Relaxed surfaces of Er2Pd5Au5 (C2/m)

Miller indices refer to the conventional cell with roughly a = 12.5 Å, b = 4.1 Å, c = 9.3 Å, beta = 116.2°. A slab's termination, or an adsorbate's site, needn't be the most stable one. Unless it was free, the lattice is the bulk crystal's, which may come from another functional.

A (311) slab with OH added as an adsorbate (15 Au, 6 Er, 1 H, 1 O and 15 Pd atoms), relaxed in RPBE with the first 24 atoms held:
38
Lattice="8.8379 0 0 0.1377 10.2796 0 0 0 20.179" pbc="T T F"
Au 4.703 7.665 6.275
Er 1.648 2.445 6.433
Au 4.615 2.407 6.394
Au 6.193 4.944 6.363
Au 3.207 5.057 6.442
Er 7.672 7.597 6.419
Pd 7.602 2.448 6.466
Pd 0.27 5.02 6.483
Pd 1.744 7.613 6.489
Au 0.322 10.161 6.464
Pd 3.279 10.185 6.462
Pd 6.222 10.164 6.485
Pd 0.27 1.569 8.824
Au 6.155 1.578 8.84
Au 3.306 6.667 8.846
Pd 6.223 6.718 8.84
Au 0.303 6.768 8.833
Au 1.867 9.325 8.797
Er 4.808 9.295 8.816
Pd 7.696 9.271 8.82
Pd 3.202 1.587 8.855
Au 1.742 4.11 8.882
Er 7.639 4.14 8.863
Pd 4.751 4.164 8.859
Pd 1.804 5.847 11.147
Er 1.825 0.729 11.245
Pd 4.708 0.728 11.209
Pd 0.326 3.26 11.22
Au 3.292 3.296 11.164
Pd 6.241 3.257 11.176
Au 0.39 8.403 11.229
Pd 3.321 8.452 11.161
Au 7.695 0.765 11.299
Au 6.251 8.527 11.29
Au 7.728 5.777 11.35
Er 4.73 5.882 11.747
O 4.667 5.866 13.737
H 4.558 5.921 14.692

A (311) slab (15 Au, 6 Er and 15 Pd atoms), relaxed in RPBE with the first 24 atoms held:
36
Lattice="8.8379 0 0 0.1377 10.2796 0 0 0 20.179" pbc="T T F"
Au 4.703 7.665 6.275
Er 1.648 2.445 6.433
Au 4.615 2.407 6.394
Au 6.193 4.944 6.363
Au 3.207 5.057 6.442
Er 7.672 7.597 6.419
Pd 7.602 2.448 6.466
Pd 0.27 5.02 6.483
Pd 1.744 7.613 6.489
Au 0.322 10.161 6.464
Pd 3.279 10.185 6.462
Pd 6.222 10.164 6.485
Pd 0.27 1.569 8.824
Au 6.155 1.578 8.84
Au 3.306 6.667 8.846
Pd 6.223 6.718 8.84
Au 0.303 6.768 8.833
Au 1.867 9.325 8.797
Er 4.808 9.295 8.816
Pd 7.696 9.271 8.82
Pd 3.202 1.587 8.855
Au 1.742 4.11 8.882
Er 7.639 4.14 8.863
Pd 4.751 4.164 8.859
Er 1.824 0.709 11.243
Pd 4.707 0.704 11.215
Pd 0.329 3.253 11.219
Au 3.287 3.275 11.212
Pd 6.226 3.264 11.196
Pd 1.862 5.826 11.19
Au 0.397 8.371 11.241
Pd 3.343 8.415 11.197
Au 7.699 0.752 11.292
Er 4.778 5.84 11.258
Au 6.252 8.499 11.316
Au 7.745 5.754 11.429
